Relaxed structures from a DFT study of a neutral Te atom on P's site in H-covered InP(001)-2×2

They can include metastable forms and reference structures, such as a clean host or a free molecule. Learned potentials proposed many of the starting structures, and made any amorphous part.

A slab (H16In56P63Te, net moment 1 μB), relaxed in r2SCAN+rVV10 with the first 28 atoms held:
136
Lattice="11.7716 0 0 0 11.7716 0 0 0 35" pbc="T T F"
H 0.703 0.703 6
H 6.588 0.703 6
H 2.24 2.24 6
H 8.126 2.24 6
H 5.183 5.183 6
H 11.069 5.183 6
H 0.703 6.588 6
H 6.588 6.588 6
H 2.24 8.126 6
H 8.126 8.126 6
H 5.183 11.069 6
H 11.069 11.069 6
P 1.472 1.472 6.929
P 7.357 1.472 6.929
P 4.414 4.414 6.929
P 10.3 4.414 6.929
P 1.472 7.357 6.929
P 7.357 7.357 6.929
P 4.414 10.3 6.929
P 10.3 10.3 6.929
In 2.943 0 8.4
In 8.829 0 8.4
In 0 2.943 8.4
In 5.886 2.943 8.4
In 2.943 5.886 8.4
In 8.829 5.886 8.4
In 0 8.829 8.4
In 5.886 8.829 8.4
P 4.409 1.506 9.873
P 10.289 1.512 9.872
P 1.506 4.409 9.872
P 7.398 4.403 9.872
P 4.403 7.398 9.873
P 10.294 7.392 9.873
P 1.512 10.289 9.872
P 7.392 10.294 9.872
In 0.032 0.032 11.302
In 5.918 0.032 11.32
In 0.033 5.918 11.32
In 5.918 5.918 11.303
In 3.01 3.011 11.373
In 8.895 3.01 11.389
In 3.009 8.896 11.389
In 8.894 8.895 11.373
P 1.508 1.509 12.782
P 7.395 1.508 12.808
P 4.476 4.477 12.828
P 1.508 7.395 12.808
P 7.393 7.393 12.784
P 10.361 10.362 12.826
P 10.362 4.475 12.852
P 4.475 10.362 12.852
In 8.876 0.047 14.29
In 2.972 0.066 14.288
In 0.064 2.971 14.289
In 5.933 2.988 14.289
In 2.99 5.936 14.29
In 8.859 5.95 14.288
In 0.045 8.875 14.289
In 5.947 8.857 14.289
P 4.442 1.538 15.762
P 10.362 1.504 15.763
P 1.538 4.442 15.759
P 7.396 4.47 15.758
P 4.469 7.397 15.765
P 10.327 7.423 15.762
P 7.423 10.327 15.759
P 1.503 10.363 15.758
In 5.931 0.042 17.183
In 8.882 2.99 17.199
In 0.047 5.93 17.183
In 2.985 8.887 17.2
In 0.046 0.043 17.273
In 2.993 2.996 17.279
In 5.933 5.928 17.258
In 8.876 8.879 17.279
P 7.404 1.511 18.643
P 1.51 7.407 18.646
P 10.355 4.463 18.65
P 4.46 10.357 18.653
P 1.52 1.519 18.758
P 4.469 4.468 18.758
P 7.399 7.397 18.751
P 10.348 10.347 18.765
In 3.038 0.03 20.185
In 8.835 0.08 20.179
In 5.974 2.949 20.168
In 0.018 3.029 20.179
In 8.914 5.895 20.169
In 2.966 5.99 20.166
In 0.068 8.825 20.185
In 5.88 8.897 20.167
P 10.273 1.594 21.642
P 7.476 4.391 21.64
P 1.481 4.535 21.63
P 1.595 10.272 21.623
P 7.332 10.385 21.63
P 4.53 1.483 21.665
P 10.383 7.337 21.665
P 4.394 7.472 21.67
In 0.054 0.04 22.897
In 5.945 5.92 22.94
In 3.023 3.052 22.983
In 8.816 8.844 22.983
In 5.941 0.024 23.245
In 0.07 5.925 23.246
In 8.87 2.997 23.29
In 2.973 8.895 23.3
P 1.52 1.527 24.289
P 10.339 10.346 24.29
P 4.498 4.518 24.432
P 7.348 7.369 24.43
P 7.414 1.469 24.804
P 10.397 4.452 24.805
P 1.487 7.404 24.817
P 4.463 10.379 24.817
In 2.91 0.3 26.012
In 0.137 2.733 26.03
In 5.696 2.951 26.026
In 8.914 6.17 26.025
In 11.566 8.956 26.013
In 9.133 11.73 26.031
In 3.212 5.946 26.12
In 5.921 8.653 26.119
P 2.281 3.714 27.213
P 8.152 9.585 27.213
P 0.765 11.102 27.19
P 10.976 0.89 27.555
P 3.818 2.13 27.562
P 9.736 8.049 27.562
Te 7.259 4.607 27.833
P 4.525 7.342 27.762
H 8.438 3.429 27.953
H 1.102 10.766 28.523
H 1.931 3.999 28.554
H 7.867 9.935 28.554

A slab (H16In56P63Te, net moment 1 μB), relaxed in r2SCAN+rVV10 with the first 28 atoms held:
136
Lattice="11.7716 0 0 0 11.7716 0 0 0 35" pbc="T T F"
H 0.703 0.703 6
H 6.588 0.703 6
H 2.24 2.24 6
H 8.126 2.24 6
H 5.183 5.183 6
H 11.069 5.183 6
H 0.703 6.588 6
H 6.588 6.588 6
H 2.24 8.126 6
H 8.126 8.126 6
H 5.183 11.069 6
H 11.069 11.069 6
P 1.472 1.472 6.929
P 7.357 1.472 6.929
P 4.414 4.414 6.929
P 10.3 4.414 6.929
P 1.472 7.357 6.929
P 7.357 7.357 6.929
P 4.414 10.3 6.929
P 10.3 10.3 6.929
In 2.943 0 8.4
In 8.829 0 8.4
In 0 2.943 8.4
In 5.886 2.943 8.4
In 2.943 5.886 8.4
In 8.829 5.886 8.4
In 0 8.829 8.4
In 5.886 8.829 8.4
P 4.409 1.506 9.872
P 10.289 1.512 9.872
P 1.506 4.409 9.872
P 7.398 4.403 9.872
P 4.403 7.398 9.873
P 10.294 7.392 9.872
P 1.512 10.289 9.872
P 7.391 10.295 9.872
In 0.032 0.032 11.302
In 5.918 0.032 11.321
In 0.032 5.918 11.321
In 5.918 5.918 11.303
In 3.01 3.01 11.372
In 8.895 3.01 11.389
In 3.009 8.896 11.389
In 8.894 8.895 11.372
P 1.508 1.508 12.782
P 7.395 1.508 12.809
P 4.476 4.476 12.827
P 1.508 7.395 12.808
P 7.393 7.394 12.783
P 10.361 10.361 12.826
P 10.362 4.475 12.852
P 4.475 10.362 12.852
In 8.876 0.047 14.289
In 2.972 0.067 14.289
In 0.065 2.97 14.289
In 5.932 2.989 14.289
In 2.989 5.934 14.289
In 8.858 5.951 14.289
In 0.045 8.875 14.289
In 5.949 8.858 14.289
P 4.442 1.538 15.763
P 10.362 1.503 15.761
P 1.538 4.441 15.76
P 7.393 4.472 15.759
P 4.471 7.394 15.761
P 10.327 7.423 15.763
P 7.424 10.327 15.76
P 1.503 10.363 15.758
In 5.933 0.044 17.184
In 8.881 2.991 17.194
In 0.044 5.928 17.184
In 2.988 8.884 17.194
In 0.046 0.043 17.272
In 2.993 2.996 17.281
In 5.931 5.93 17.262
In 8.876 8.879 17.281
P 7.406 1.515 18.643
P 1.513 7.405 18.64
P 4.462 10.353 18.647
P 10.351 4.461 18.65
P 1.517 1.518 18.76
P 4.468 4.468 18.762
P 7.399 7.399 18.756
P 10.348 10.349 18.767
In 3.039 0.023 20.178
In 8.839 0.089 20.181
In 0.009 3.025 20.181
In 5.979 2.953 20.171
In 8.91 5.89 20.172
In 2.958 5.986 20.168
In 0.075 8.825 20.177
In 5.884 8.905 20.169
P 1.467 4.533 21.631
P 1.595 10.271 21.623
P 7.333 10.399 21.631
P 4.532 1.474 21.653
P 10.271 1.595 21.657
P 7.474 4.393 21.652
P 10.392 7.335 21.653
P 4.393 7.473 21.664
In 0.057 0.036 22.906
In 5.937 5.929 22.947
In 3.013 3.035 22.958
In 8.833 8.854 22.958
In 5.95 0.047 23.256
In 8.866 3.001 23.312
In 0.047 5.916 23.256
In 2.977 8.89 23.29
P 1.529 1.518 24.298
P 10.348 10.337 24.3
P 4.504 4.47 24.4
P 7.397 7.362 24.399
P 7.405 1.487 24.836
P 10.38 4.461 24.837
P 1.478 7.41 24.812
P 4.456 10.388 24.813
In 2.921 0.311 26.038
In 0.11 2.715 26.021
In 3.11 5.827 26.024
In 6.04 8.756 26.024
In 11.556 8.945 26.039
In 9.151 11.756 26.022
In 5.741 3.027 26.116
In 8.838 6.126 26.115
P 2.254 3.67 27.226
P 8.196 9.613 27.226
P 0.773 11.093 27.199
P 6.926 4.94 27.331
P 10.985 0.882 27.566
P 3.828 2.134 27.59
P 9.732 8.038 27.59
Te 4.721 7.146 27.896
H 1.107 10.761 28.533
H 1.923 4.028 28.555
H 7.371 4.496 28.601
H 7.838 9.943 28.555

A slab (H16In56P63Te), relaxed in r2SCAN+rVV10 with the first 28 atoms held:
136
Lattice="11.7716 0 0 0 11.7716 0 0 0 35" pbc="T T F"
H 0.703 0.703 6
H 6.588 0.703 6
H 2.24 2.24 6
H 8.126 2.24 6
H 5.183 5.183 6
H 11.069 5.183 6
H 0.703 6.588 6
H 6.588 6.588 6
H 2.24 8.126 6
H 8.126 8.126 6
H 5.183 11.069 6
H 11.069 11.069 6
P 1.472 1.472 6.929
P 7.357 1.472 6.929
P 4.414 4.414 6.929
P 10.3 4.414 6.929
P 1.472 7.357 6.929
P 7.357 7.357 6.929
P 4.414 10.3 6.929
P 10.3 10.3 6.929
In 2.943 0 8.4
In 8.829 0 8.4
In 0 2.943 8.4
In 5.886 2.943 8.4
In 2.943 5.886 8.4
In 8.829 5.886 8.4
In 0 8.829 8.4
In 5.886 8.829 8.4
P 4.409 1.505 9.872
P 10.289 1.512 9.873
P 1.505 4.409 9.872
P 7.398 4.403 9.872
P 4.403 7.398 9.872
P 10.295 7.391 9.873
P 1.512 10.289 9.872
P 7.391 10.295 9.872
In 0.032 0.032 11.304
In 5.918 0.032 11.322
In 0.032 5.917 11.322
In 5.919 5.919 11.303
In 3.007 3.007 11.371
In 8.895 3.01 11.388
In 3.01 8.895 11.388
In 8.895 8.895 11.372
P 1.508 1.507 12.786
P 7.394 1.509 12.808
P 4.475 4.475 12.822
P 1.509 7.394 12.808
P 7.394 7.394 12.786
P 10.361 10.361 12.826
P 10.361 4.475 12.853
P 4.475 10.361 12.853
In 8.876 0.047 14.288
In 2.972 0.063 14.292
In 0.062 2.97 14.292
In 5.93 2.991 14.285
In 2.992 5.931 14.285
In 8.86 5.951 14.291
In 0.046 8.874 14.288
In 5.95 8.859 14.292
P 4.441 1.542 15.762
P 10.36 1.501 15.766
P 1.541 4.441 15.758
P 7.386 4.476 15.759
P 4.476 7.385 15.762
P 10.328 7.426 15.766
P 7.426 10.328 15.763
P 1.501 10.36 15.763
In 5.936 0.053 17.18
In 8.869 2.99 17.189
In 0.054 5.933 17.181
In 2.987 8.87 17.188
In 0.043 0.039 17.281
In 2.986 2.989 17.284
In 5.937 5.933 17.277
In 8.881 8.884 17.288
P 10.349 4.463 18.633
P 4.463 10.349 18.629
P 7.405 1.516 18.656
P 1.515 7.404 18.656
P 1.514 1.515 18.773
P 4.463 4.463 18.769
P 7.407 7.406 18.773
P 10.349 10.348 18.786
In 8.84 0.095 20.201
In 5.964 2.949 20.178
In 11.744 3.016 20.172
In 8.951 5.907 20.172
In 2.959 5.974 20.178
In 0.083 8.828 20.201
In 5.896 8.941 20.168
In 3.027 11.754 20.168
P 7.513 4.375 21.631
P 1.411 4.548 21.631
P 4.553 1.403 21.653
P 10.268 1.594 21.696
P 10.426 7.329 21.697
P 4.369 7.52 21.652
P 1.592 10.27 21.668
P 7.331 10.425 21.668
In 2.826 2.83 22.783
In 6.098 6.093 22.782
In 0.038 0.02 22.961
In 8.885 8.903 22.961
In 5.949 0.027 23.363
In 8.864 3.006 23.362
In 0.058 5.917 23.362
In 2.974 8.896 23.363
P 1.491 1.488 24.395
Te 4.463 4.461 24.377
P 7.431 7.436 24.395
P 10.348 10.347 24.384
P 7.412 1.512 24.939
P 10.346 4.462 24.918
P 1.511 7.411 24.939
P 4.461 10.348 24.92
In 2.924 0.282 26.123
In 0.1 2.744 26.12
In 8.821 6.18 26.121
In 5.998 8.641 26.122
In 11.558 8.946 26.123
In 9.136 11.749 26.122
In 5.801 2.936 26.388
In 3.123 5.986 26.383
P 2.251 3.697 27.337
P 6.669 5.229 27.337
P 8.158 9.596 27.283
P 0.764 11.099 27.283
P 10.977 0.896 27.649
P 9.716 8.028 27.649
P 3.793 2.1 27.716
P 5.126 6.826 27.715
H 7.814 9.93 28.615
H 1.107 10.765 28.616
H 1.87 3.979 28.671
H 7.05 4.949 28.673

A slab (H16In56P63Te), relaxed in r2SCAN+rVV10 with the first 28 atoms held:
136
Lattice="11.7716 0 0 0 11.7716 0 0 0 35" pbc="T T F"
H 0.703 0.703 6
H 6.588 0.703 6
H 2.24 2.24 6
H 8.126 2.24 6
H 5.183 5.183 6
H 11.069 5.183 6
H 0.703 6.588 6
H 6.588 6.588 6
H 2.24 8.126 6
H 8.126 8.126 6
H 5.183 11.069 6
H 11.069 11.069 6
P 1.472 1.472 6.929
P 7.357 1.472 6.929
P 4.414 4.414 6.929
P 10.3 4.414 6.929
P 1.472 7.357 6.929
P 7.357 7.357 6.929
P 4.414 10.3 6.929
P 10.3 10.3 6.929
In 2.943 0 8.4
In 8.829 0 8.4
In 0 2.943 8.4
In 5.886 2.943 8.4
In 2.943 5.886 8.4
In 8.829 5.886 8.4
In 0 8.829 8.4
In 5.886 8.829 8.4
P 4.409 1.505 9.872
P 10.289 1.512 9.873
P 1.506 4.409 9.872
P 7.398 4.403 9.872
P 4.403 7.398 9.872
P 10.295 7.391 9.873
P 1.512 10.289 9.872
P 7.392 10.295 9.872
In 0.033 0.032 11.303
In 5.918 0.032 11.322
In 0.032 5.918 11.322
In 5.92 5.919 11.302
In 3.008 3.008 11.371
In 8.896 3.01 11.389
In 3.01 8.896 11.389
In 8.895 8.895 11.372
P 1.508 1.508 12.785
P 7.395 1.509 12.808
P 4.476 4.476 12.822
P 1.509 7.394 12.808
P 7.394 7.395 12.785
P 10.361 10.362 12.826
P 10.361 4.476 12.853
P 4.476 10.362 12.854
In 8.876 0.048 14.289
In 2.972 0.064 14.292
In 0.062 2.971 14.292
In 5.931 2.991 14.286
In 2.992 5.932 14.286
In 8.86 5.952 14.291
In 0.046 8.875 14.288
In 5.95 8.859 14.292
P 4.441 1.542 15.761
P 10.36 1.502 15.766
P 1.542 4.441 15.759
P 7.387 4.476 15.758
P 4.476 7.386 15.762
P 10.328 7.427 15.765
P 7.427 10.329 15.763
P 1.501 10.361 15.762
In 5.936 0.053 17.18
In 8.87 2.991 17.189
In 0.054 5.934 17.18
In 2.986 8.872 17.188
In 0.043 0.04 17.281
In 2.987 2.99 17.284
In 5.937 5.933 17.276
In 8.881 8.884 17.289
P 10.351 4.463 18.633
P 4.463 10.348 18.629
P 7.404 1.518 18.655
P 1.513 7.407 18.654
P 1.514 1.515 18.772
P 4.462 4.465 18.77
P 7.407 7.406 18.772
P 10.348 10.35 18.786
In 8.839 0.097 20.199
In 5.964 2.951 20.179
In 11.747 3.017 20.173
In 8.951 5.907 20.171
In 2.957 5.978 20.177
In 0.081 8.83 20.201
In 5.896 8.939 20.169
In 3.029 11.755 20.168
P 7.512 4.379 21.63
P 1.41 4.553 21.632
P 4.551 1.407 21.652
P 10.266 1.597 21.694
P 10.423 7.332 21.696
P 4.365 7.522 21.654
P 1.591 10.273 21.667
P 7.328 10.428 21.665
In 2.827 2.839 22.785
In 6.092 6.093 22.784
In 0.036 0.024 22.959
In 8.881 8.907 22.959
In 5.95 0.034 23.362
In 8.859 3.006 23.362
In 0.052 5.919 23.361
In 2.972 8.903 23.363
P 1.484 1.498 24.391
Te 4.49 4.437 24.384
P 7.422 7.445 24.392
P 10.351 10.344 24.38
P 7.407 1.516 24.943
P 10.334 4.471 24.916
P 1.506 7.416 24.933
P 4.453 10.362 24.918
In 2.915 0.297 26.122
In 0.087 2.751 26.114
In 8.805 6.187 26.121
In 5.99 8.655 26.118
In 11.555 8.948 26.128
In 9.135 11.752 26.108
In 3.13 5.986 26.349
In 5.813 2.93 26.441
P 2.231 3.719 27.33
P 6.648 5.257 27.347
P 8.152 9.605 27.279
P 0.757 11.107 27.28
P 10.968 0.901 27.643
P 9.705 8.035 27.647
P 3.76 2.118 27.723
P 5.097 6.853 27.712
H 7.807 9.946 28.609
H 1.102 10.78 28.613
H 1.847 4.019 28.66
H 7.038 5.009 28.686

A slab (H16In56P63Te), relaxed in r2SCAN+rVV10 with the first 28 atoms held:
136
Lattice="11.7716 0 0 0 11.7716 0 0 0 35" pbc="T T F"
H 0.703 0.703 6
H 6.588 0.703 6
H 2.24 2.24 6
H 8.126 2.24 6
H 5.183 5.183 6
H 11.069 5.183 6
H 0.703 6.588 6
H 6.588 6.588 6
H 2.24 8.126 6
H 8.126 8.126 6
H 5.183 11.069 6
H 11.069 11.069 6
P 1.472 1.472 6.929
P 7.357 1.472 6.929
P 4.414 4.414 6.929
P 10.3 4.414 6.929
P 1.472 7.357 6.929
P 7.357 7.357 6.929
P 4.414 10.3 6.929
P 10.3 10.3 6.929
In 2.943 0 8.4
In 8.829 0 8.4
In 0 2.943 8.4
In 5.886 2.943 8.4
In 2.943 5.886 8.4
In 8.829 5.886 8.4
In 0 8.829 8.4
In 5.886 8.829 8.4
P 4.408 1.507 9.872
P 10.29 1.511 9.872
P 1.507 4.408 9.872
P 7.397 4.404 9.872
P 4.404 7.397 9.873
P 10.294 7.392 9.873
P 1.511 10.29 9.872
P 7.392 10.293 9.872
In 0.032 0.032 11.306
In 5.917 0.031 11.318
In 0.032 5.917 11.319
In 5.918 5.917 11.306
In 3.009 3.009 11.375
In 8.896 3.01 11.385
In 3.01 8.895 11.386
In 8.895 8.895 11.375
P 1.508 1.508 12.788
P 7.394 1.508 12.8
P 4.475 4.475 12.831
P 10.361 4.475 12.85
P 1.508 7.394 12.803
P 7.394 7.394 12.788
P 4.475 10.361 12.85
P 10.361 10.361 12.831
In 2.973 0.062 14.291
In 8.872 0.051 14.287
In 0.062 2.974 14.291
In 5.936 2.984 14.287
In 2.987 5.936 14.289
In 8.861 5.949 14.291
In 0.049 8.871 14.289
In 5.946 8.858 14.291
P 4.447 1.534 15.762
P 10.356 1.507 15.763
P 1.535 4.446 15.762
P 7.393 4.47 15.759
P 4.47 7.393 15.766
P 10.332 7.42 15.766
P 7.421 10.331 15.759
P 1.507 10.355 15.762
In 5.927 0.038 17.193
In 8.881 2.998 17.201
In 0.048 5.93 17.199
In 2.989 8.877 17.207
In 0.039 0.038 17.264
In 2.998 2.998 17.272
In 5.928 5.923 17.265
In 8.88 8.885 17.272
P 1.517 1.517 18.739
P 7.403 1.517 18.651
P 10.349 4.465 18.67
P 1.517 7.403 18.667
P 7.403 7.403 18.742
P 4.462 10.346 18.67
P 4.46 4.467 18.771
P 10.352 10.344 18.771
In 3.007 0.016 20.172
In 8.842 0.09 20.174
In 5.966 2.946 20.174
In 0.031 3.021 20.172
In 8.918 5.927 20.176
In 2.959 5.977 20.2
In 0.077 8.83 20.2
In 5.891 8.88 20.176
P 7.453 4.424 21.634
P 7.356 10.383 21.634
P 4.493 1.474 21.657
P 10.315 1.563 21.656
P 1.449 4.53 21.662
P 10.414 7.335 21.695
P 4.394 7.473 21.694
P 1.588 10.277 21.662
In 0.071 0.029 22.99
In 2.966 3.007 22.991
In 5.937 5.933 22.992
In 8.871 8.875 22.992
In 9.019 3.147 23.185
In 5.79 11.66 23.185
In 0.072 5.925 23.333
In 2.965 8.882 23.333
P 1.518 1.518 24.399
P 4.429 4.492 24.402
P 7.404 7.404 24.4
P 10.38 10.315 24.402
P 10.37 4.469 24.922
P 1.519 7.404 24.891
P 4.439 10.338 24.922
Te 7.404 1.518 24.991
In 2.939 0.317 26.13
In 0.098 2.719 26.13
In 3.202 5.913 26.133
In 8.808 6.166 26.12
In 6 8.641 26.12
In 11.606 8.894 26.133
In 5.506 3.229 26.309
In 9.303 11.578 26.309
P 2.194 3.764 27.307
P 0.843 11.043 27.307
P 6.62 5.313 27.362
P 8.188 9.495 27.362
P 11.09 0.864 27.745
P 3.719 2.172 27.744
P 5.03 6.858 27.669
P 9.779 7.95 27.669
H 1.818 4.116 28.626
H 1.219 10.692 28.626
H 6.949 4.983 28.699
H 7.859 9.824 28.699

A slab (H16In56P63Te, net moment 1 μB), relaxed in r2SCAN+rVV10 with the first 28 atoms held:
136
Lattice="11.7716 0 0 0 11.7716 0 0 0 35" pbc="T T F"
H 0.703 0.703 6
H 6.588 0.703 6
H 2.24 2.24 6
H 8.126 2.24 6
H 5.183 5.183 6
H 11.069 5.183 6
H 0.703 6.588 6
H 6.588 6.588 6
H 2.24 8.126 6
H 8.126 8.126 6
H 5.183 11.069 6
H 11.069 11.069 6
P 1.472 1.472 6.929
P 7.357 1.472 6.929
P 4.414 4.414 6.929
P 10.3 4.414 6.929
P 1.472 7.357 6.929
P 7.357 7.357 6.929
P 4.414 10.3 6.929
P 10.3 10.3 6.929
In 2.943 0 8.4
In 8.829 0 8.4
In 0 2.943 8.4
In 5.886 2.943 8.4
In 2.943 5.886 8.4
In 8.829 5.886 8.4
In 0 8.829 8.4
In 5.886 8.829 8.4
P 4.408 1.507 9.872
P 10.29 1.511 9.872
P 1.506 4.408 9.873
P 7.397 4.404 9.872
P 4.403 7.397 9.873
P 10.294 7.392 9.873
P 1.511 10.29 9.872
P 7.392 10.294 9.872
In 0.032 0.032 11.305
In 5.917 0.031 11.318
In 0.032 5.918 11.32
In 5.917 5.917 11.305
In 3.01 3.01 11.374
In 8.897 3.011 11.386
In 3.01 8.897 11.388
In 8.895 8.895 11.374
P 1.508 1.509 12.785
P 7.395 1.508 12.801
P 4.477 4.475 12.831
P 1.508 7.395 12.804
P 7.393 7.394 12.785
P 10.361 10.361 12.828
P 10.361 4.476 12.852
P 4.475 10.362 12.852
In 2.972 0.065 14.291
In 8.873 0.05 14.286
In 0.064 2.973 14.291
In 5.938 2.983 14.286
In 2.987 5.937 14.287
In 8.858 5.952 14.291
In 0.048 8.873 14.289
In 5.947 8.857 14.291
P 4.448 1.535 15.762
P 10.356 1.507 15.761
P 1.535 4.448 15.76
P 7.394 4.469 15.759
P 4.468 7.394 15.764
P 10.33 7.423 15.764
P 7.422 10.331 15.757
P 1.505 10.358 15.76
In 5.927 0.034 17.192
In 8.887 3 17.201
In 0.045 5.932 17.195
In 2.988 8.882 17.204
In 0.04 0.042 17.265
In 3.002 3.004 17.268
In 5.923 5.92 17.261
In 8.878 8.885 17.273
P 7.396 1.526 18.64
P 1.524 1.521 18.73
P 10.358 4.462 18.669
P 1.514 7.406 18.658
P 7.4 7.396 18.734
P 4.466 10.34 18.667
P 4.451 4.477 18.775
P 10.349 10.347 18.769
In 3.02 0.027 20.161
In 8.834 0.1 20.161
In 0.055 3.032 20.175
In 5.963 2.953 20.17
In 8.909 5.915 20.166
In 2.946 5.991 20.207
In 0.077 8.831 20.193
In 5.88 8.858 20.176
P 4.483 1.495 21.649
P 10.321 1.572 21.624
P 7.436 4.435 21.631
P 1.596 10.286 21.637
P 7.346 10.379 21.598
P 1.467 4.535 21.684
P 10.405 7.329 21.671
P 4.389 7.459 21.713
In 0.078 0.041 22.955
In 3.017 3.052 23.043
In 5.898 5.89 23.04
In 8.859 8.873 22.956
In 5.812 11.687 23.148
In 8.996 3.124 23.155
In 0.051 5.932 23.321
In 2.957 8.902 23.32
P 10.41 10.285 24.334
P 1.485 1.565 24.36
P 7.356 7.444 24.362
P 4.538 4.39 24.535
Te 7.398 1.521 24.937
P 10.3 4.501 24.887
P 1.517 7.405 24.857
P 4.407 10.413 24.88
In 2.895 0.397 26.11
In 0.04 2.749 26.081
In 3.219 5.913 26.09
In 8.717 6.201 26.101
In 5.963 8.71 26.071
In 11.597 8.891 26.097
In 9.299 11.585 26.178
In 5.563 3.181 26.628
P 2.074 3.839 27.287
P 8.178 9.533 27.296
P 0.815 11.056 27.251
P 6.532 5.476 27.436
P 9.745 7.979 27.623
P 11.05 0.86 27.671
P 4.936 7.018 27.659
P 3.505 2.224 27.826
H 1.638 4.236 28.575
H 7.87 9.897 28.628
H 1.185 10.727 28.577
H 6.933 5.303 28.782

A slab (H16In56P63Te), relaxed in r2SCAN+rVV10 with the first 28 atoms held:
136
Lattice="11.7716 0 0 0 11.7716 0 0 0 35" pbc="T T F"
H 0.703 0.703 6
H 6.588 0.703 6
H 2.24 2.24 6
H 8.126 2.24 6
H 5.183 5.183 6
H 11.069 5.183 6
H 0.703 6.588 6
H 6.588 6.588 6
H 2.24 8.126 6
H 8.126 8.126 6
H 5.183 11.069 6
H 11.069 11.069 6
P 1.472 1.472 6.929
P 7.357 1.472 6.929
P 4.414 4.414 6.929
P 10.3 4.414 6.929
P 1.472 7.357 6.929
P 7.357 7.357 6.929
P 4.414 10.3 6.929
P 10.3 10.3 6.929
In 2.943 0 8.4
In 8.829 0 8.4
In 0 2.943 8.4
In 5.886 2.943 8.4
In 2.943 5.886 8.4
In 8.829 5.886 8.4
In 0 8.829 8.4
In 5.886 8.829 8.4
P 4.408 1.507 9.873
P 10.29 1.511 9.873
P 1.506 4.409 9.874
P 7.397 4.403 9.869
P 4.404 7.397 9.873
P 10.294 7.393 9.873
P 1.511 10.289 9.871
P 7.392 10.294 9.874
In 0.033 0.031 11.305
In 5.917 0.031 11.321
In 0.033 5.919 11.321
In 5.919 5.916 11.302
In 3.007 3.008 11.376
In 8.894 3.011 11.385
In 3.009 8.896 11.386
In 8.896 8.897 11.375
P 1.507 1.506 12.789
P 7.393 1.512 12.804
P 4.478 4.474 12.829
P 10.358 4.477 12.848
P 1.508 7.398 12.807
P 7.395 7.391 12.784
P 10.363 10.362 12.833
P 4.472 10.362 12.852
In 2.97 0.06 14.297
In 8.877 0.059 14.286
In 0.053 2.969 14.286
In 5.93 2.983 14.293
In 2.995 5.939 14.285
In 8.863 5.953 14.293
In 0.051 8.877 14.297
In 5.944 8.852 14.284
P 1.537 4.443 15.742
P 7.422 10.329 15.742
P 4.44 1.534 15.771
P 10.358 1.507 15.776
P 7.39 4.475 15.762
P 4.471 7.394 15.772
P 10.331 7.425 15.771
P 1.504 10.362 15.777
In 5.926 0.018 17.179
In 8.871 3.001 17.201
In 0.07 5.935 17.179
In 2.992 8.88 17.216
In 0.043 0.046 17.294
In 2.963 2.988 17.271
In 5.934 5.927 17.272
In 8.884 8.909 17.271
P 7.418 1.48 18.641
P 10.386 4.448 18.649
P 1.516 7.405 18.672
P 7.389 7.442 18.746
P 4.461 10.35 18.679
P 1.514 1.518 18.786
P 4.425 4.477 18.754
P 10.348 10.352 18.793
In 5.794 2.786 20.055
In 9.077 6.076 20.056
In 8.843 0.082 20.231
In 0.016 3.021 20.231
In 2.937 5.975 20.222
In 0.099 8.852 20.217
In 5.895 8.926 20.222
In 3.012 11.77 20.217
P 4.502 1.412 21.732
P 10.3 1.567 21.717
Te 7.499 4.367 21.698
P 1.445 4.535 21.694
P 10.455 7.364 21.733
P 4.343 7.523 21.689
P 1.592 10.275 21.697
P 7.332 10.422 21.694
In 0.072 0.023 23.016
In 2.967 2.995 22.998
In 8.872 8.9 22.998
In 5.781 6.085 23.153
In 5.952 0.016 23.391
In 0.079 5.914 23.391
In 2.959 8.908 23.398
In 9.049 2.818 23.586
P 1.523 1.516 24.421
P 4.44 4.434 24.441
P 7.433 7.427 24.44
P 10.351 10.344 24.422
P 7.398 1.461 25.008
P 10.406 4.469 25.008
P 1.527 7.396 24.953
P 4.47 10.34 24.953
In 2.94 0.291 26.151
In 0.153 2.723 26.201
In 5.7 3.051 26.18
In 3.226 5.854 26.183
In 8.816 6.168 26.18
In 6.013 8.641 26.182
In 11.577 8.927 26.152
In 9.143 11.715 26.201
P 6.653 5.214 27.322
P 0.789 11.078 27.31
P 2.294 3.692 27.357
P 8.175 9.572 27.356
P 11 0.867 27.701
P 3.855 2.123 27.689
P 5.088 6.779 27.678
P 9.744 8.011 27.689
H 1.136 10.731 28.639
H 1.956 4.019 28.693
H 6.992 4.875 28.654
H 7.849 9.908 28.692
